Relaxed surfaces of TaNi2Te2 (Pnma)

Miller indices refer to the conventional cell with roughly a = 6.5 Å, b = 3.6 Å, c = 17.0 Å. A slab's termination, or an adsorbate's site, needn't be the most stable one. Unless it was free, the lattice is the bulk crystal's, which may come from another functional.

A (001) slab (8 Ni, 4 Ta and 8 Te atoms), relaxed in r2SCAN+rVV10:
20
Lattice="3.5654 0 0 0 6.4032 0 0 0 28.9723" pbc="T T F"
Te 0.891 5.79 7.424
Te 2.674 2.592 7.692
Ni 0.891 1.339 9
Ni 0.891 3.841 9.01
Ta 2.674 5.787 9.684
Ta 2.674 2.585 10.592
Ni 0.891 0.634 11.271
Ni 0.891 4.542 11.288
Te 2.674 5.802 12.595
Te 0.891 2.581 12.848
Te 2.674 3.822 16.125
Te 0.891 0.602 16.377
Ni 2.674 1.861 17.684
Ni 2.674 5.769 17.701
Ta 0.891 3.818 18.38
Ta 0.891 0.616 19.288
Ni 2.674 2.562 19.962
Ni 2.674 5.064 19.972
Te 0.891 3.812 21.28
Te 2.674 0.613 21.549
